Relaxed structures: Cd(0001) on Ta2C(0001) (anti-CdI2 structure)

The metal film is strained to fit the substrate, and the learned potential PET-MAD placed it. DFT then relaxed the substrate's upper half and the film's two nearest planes, with the rest of the film rigid.

The interface (24 C, 52 Cd and 48 Ta atoms), relaxed in r2SCAN+rVV10:
124
Lattice="0 -10.7485 0 9.3085 -5.3742 0 0 0 29.143" pbc="T T F"
Ta 6.207 -12.541 5.5
Ta 1.553 -9.854 5.5
Ta 4.656 -9.854 5.5
Ta 7.758 -9.854 5.5
Ta 0.001 -7.166 5.5
Ta 3.104 -7.166 5.5
Ta 6.207 -7.166 5.5
Ta 1.553 -4.479 5.5
Ta 4.656 -4.479 5.5
Ta 7.758 -4.479 5.5
Ta 0.001 -1.792 5.5
Ta 3.104 -1.792 5.5
C 7.758 -13.436 6.71
C 3.104 -10.749 6.71
C 6.206 -10.749 6.71
C 1.552 -8.062 6.71
C 4.655 -8.062 6.71
C 7.758 -8.062 6.71
C 0.001 -5.375 6.71
C 3.104 -5.375 6.71
C 6.206 -5.375 6.71
C 1.552 -2.688 6.71
C 4.655 -2.688 6.71
C 0.001 0 6.71
Ta 4.654 -11.644 7.956
Ta 7.757 -11.644 7.956
Ta 0 -8.957 7.956
Ta 3.103 -8.957 7.956
Ta 6.206 -8.957 7.956
Ta 1.551 -6.27 7.956
Ta 4.654 -6.27 7.956
Ta 7.757 -6.27 7.956
Ta 0 -3.583 7.956
Ta 3.103 -3.583 7.956
Ta 6.206 -3.583 7.956
Ta 1.551 -0.896 7.956
Ta 6.203 -12.538 10.421
Ta 4.639 -9.847 10.43
Ta 7.76 -9.85 10.421
Ta 0.001 -7.169 10.42
Ta 3.097 -7.161 10.424
Ta 6.205 -7.173 10.425
Ta 1.564 -4.467 10.43
Ta 4.662 -4.474 10.425
Ta 7.761 -4.494 10.429
Ta 3.099 -12.527 10.453
Ta 1.543 -9.864 10.452
Ta 0.014 -1.794 10.452
C 7.744 -13.43 11.638
C 6.217 -10.736 11.638
C 0.004 -5.388 11.637
C 4.67 -13.406 11.667
C 3.09 -10.738 11.712
C 1.519 -8.062 11.663
C 4.648 -8.062 11.669
C 7.775 -8.088 11.666
C 3.104 -5.369 11.669
C 6.21 -5.376 11.669
C 9.307 -5.39 11.71
C 1.567 -2.683 11.71
Ta 6.203 -14.321 12.898
Ta 9.239 -14.331 12.89
Ta 4.691 -11.581 12.892
Ta 7.758 -11.641 12.881
Ta 6.214 -8.953 12.898
Ta 3.07 -8.909 12.887
Ta 1.547 -6.28 12.898
Ta 4.655 -6.268 12.885
Ta 7.732 -6.32 12.887
Ta 0.035 -3.645 12.894
Ta 3.162 -3.58 12.889
Ta 1.552 -0.9 12.989
Cd 7.18 -13.169 15.385
Cd 4.145 -12.766 15.41
Cd 6.711 -10.358 15.386
Cd 3.982 -9.853 15.388
Cd 1.232 -8.783 15.406
Cd 8.586 -7.927 15.405
Cd 5.879 -7.372 15.365
Cd 3.082 -6.742 15.368
Cd 0.074 -5.964 15.384
Cd 8.111 -5.035 15.383
Cd 5.013 -4.64 15.365
Cd 1.872 -3.849 15.391
Cd 1.554 -11.597 15.886
Cd 8.537 -14.469 18.027
Cd 5.634 -13.72 18.024
Cd 7.759 -11.617 18.032
Cd 4.9 -10.861 18.033
Cd 7 -8.725 18.021
Cd 4.2 -7.906 18.039
Cd 1.335 -7.025 18.02
Cd 6.332 -5.804 18.035
Cd 3.44 -5.005 18.037
Cd 0.531 -4.14 18.032
Cd 2.081 -9.916 18.225
Cd 9.134 -6.631 18.223
Cd 2.754 -2.163 18.223
Cd 7.283 -13.265 20.759
Cd 4.418 -12.438 20.759
Cd 1.554 -11.611 20.759
Cd 6.566 -10.371 20.759
Cd 3.702 -9.544 20.759
Cd 0.838 -8.718 20.759
Cd 8.714 -8.304 20.759
Cd 5.85 -7.477 20.759
Cd 2.986 -6.651 20.759
Cd 0.122 -5.824 20.759
Cd 7.999 -5.41 20.759
Cd 5.134 -4.584 20.759
Cd 2.27 -3.757 20.759
Cd 8.476 -14.505 23.544
Cd 5.612 -13.678 23.544
Cd 7.76 -11.611 23.544
Cd 4.896 -10.784 23.544
Cd 2.032 -9.958 23.544
Cd 7.044 -8.718 23.544
Cd 4.18 -7.891 23.544
Cd 1.316 -7.064 23.544
Cd 9.192 -6.651 23.544
Cd 6.328 -5.824 23.544
Cd 3.464 -4.997 23.544
Cd 0.6 -4.17 23.544
Cd 2.748 -2.103 23.544

The substrate's slab alone (24 C and 48 Ta atoms), relaxed in r2SCAN+rVV10:
72
Lattice="0 -10.7485 0 9.3085 -5.3742 0 0 0 29.143" pbc="T T F"
Ta 6.207 -12.541 5.5
Ta 1.553 -9.854 5.5
Ta 4.656 -9.854 5.5
Ta 7.758 -9.854 5.5
Ta 0.001 -7.166 5.5
Ta 3.104 -7.166 5.5
Ta 6.207 -7.166 5.5
Ta 1.553 -4.479 5.5
Ta 4.656 -4.479 5.5
Ta 7.758 -4.479 5.5
Ta 0.001 -1.792 5.5
Ta 3.104 -1.792 5.5
C 7.758 -13.436 6.71
C 3.104 -10.749 6.71
C 6.206 -10.749 6.71
C 1.552 -8.062 6.71
C 4.655 -8.062 6.71
C 7.758 -8.062 6.71
C 0.001 -5.375 6.71
C 3.104 -5.375 6.71
C 6.206 -5.375 6.71
C 1.552 -2.688 6.71
C 4.655 -2.688 6.71
C 0.001 0 6.71
Ta 4.654 -11.644 7.956
Ta 7.757 -11.644 7.956
Ta 0 -8.957 7.956
Ta 3.103 -8.957 7.956
Ta 6.206 -8.957 7.956
Ta 1.551 -6.27 7.956
Ta 4.654 -6.27 7.956
Ta 7.757 -6.27 7.956
Ta 0 -3.583 7.956
Ta 3.103 -3.583 7.956
Ta 6.206 -3.583 7.956
Ta 1.551 -0.896 7.956
Ta 7.759 -15.226 10.431
Ta 3.104 -12.539 10.431
Ta 6.207 -12.539 10.431
Ta 1.553 -9.852 10.431
Ta 4.656 -9.852 10.431
Ta 7.759 -9.852 10.431
Ta 0.002 -7.165 10.431
Ta 3.104 -7.165 10.431
Ta 6.207 -7.165 10.431
Ta 1.553 -4.478 10.431
Ta 4.656 -4.478 10.431
Ta 0.002 -1.791 10.431
C 4.656 -13.435 11.674
C 7.758 -13.435 11.674
C 0.001 -10.748 11.674
C 3.104 -10.748 11.674
C 6.207 -10.748 11.674
C 1.553 -8.061 11.674
C 4.656 -8.061 11.674
C 7.758 -8.061 11.674
C 0.001 -5.374 11.674
C 3.104 -5.373 11.674
C 6.207 -5.373 11.674
C 1.553 -2.686 11.674
Ta 6.207 -14.331 12.885
Ta 1.553 -11.643 12.885
Ta 4.656 -11.643 12.885
Ta 7.758 -11.643 12.885
Ta 0.001 -8.956 12.885
Ta 3.104 -8.956 12.885
Ta 6.207 -8.956 12.885
Ta 1.553 -6.269 12.885
Ta 4.656 -6.269 12.885
Ta 7.758 -6.269 12.885
Ta 0.001 -3.582 12.885
Ta 3.104 -3.582 12.885

The strained film alone (52 Cd atoms), relaxed in r2SCAN+rVV10:
52
Lattice="0 -10.7485 0 9.3085 -5.3742 0 0 0 29.143" pbc="T T F"
Cd 7.283 -13.255 15.186
Cd 4.419 -12.429 15.186
Cd 1.555 -11.602 15.186
Cd 6.567 -10.362 15.186
Cd 3.703 -9.535 15.186
Cd 0.839 -8.708 15.186
Cd 8.715 -8.295 15.186
Cd 5.851 -7.468 15.186
Cd 2.987 -6.641 15.186
Cd 0.123 -5.814 15.186
Cd 7.999 -5.401 15.186
Cd 5.135 -4.574 15.186
Cd 2.271 -3.747 15.186
Cd 8.479 -14.496 17.975
Cd 5.615 -13.669 17.974
Cd 7.763 -11.602 17.975
Cd 4.899 -10.776 17.975
Cd 2.035 -9.949 17.975
Cd 7.047 -8.709 17.975
Cd 4.183 -7.882 17.975
Cd 1.319 -7.055 17.975
Cd 9.195 -6.642 17.974
Cd 6.331 -5.815 17.975
Cd 3.467 -4.988 17.975
Cd 0.603 -4.161 17.975
Cd 2.751 -2.094 17.975
Cd 7.285 -13.257 20.707
Cd 4.421 -12.43 20.707
Cd 1.557 -11.604 20.707
Cd 6.569 -10.363 20.707
Cd 3.705 -9.537 20.707
Cd 0.841 -8.71 20.707
Cd 8.717 -8.296 20.707
Cd 5.853 -7.47 20.707
Cd 2.989 -6.643 20.707
Cd 0.125 -5.816 20.707
Cd 8.001 -5.403 20.707
Cd 5.137 -4.576 20.707
Cd 2.273 -3.749 20.707
Cd 8.478 -14.497 23.493
Cd 5.614 -13.671 23.493
Cd 7.762 -11.604 23.493
Cd 4.898 -10.777 23.493
Cd 2.034 -9.95 23.493
Cd 7.046 -8.71 23.493
Cd 4.182 -7.883 23.493
Cd 1.318 -7.056 23.493
Cd 9.194 -6.643 23.493
Cd 6.33 -5.816 23.493
Cd 3.466 -4.989 23.493
Cd 0.602 -4.162 23.493
Cd 2.75 -2.095 23.493
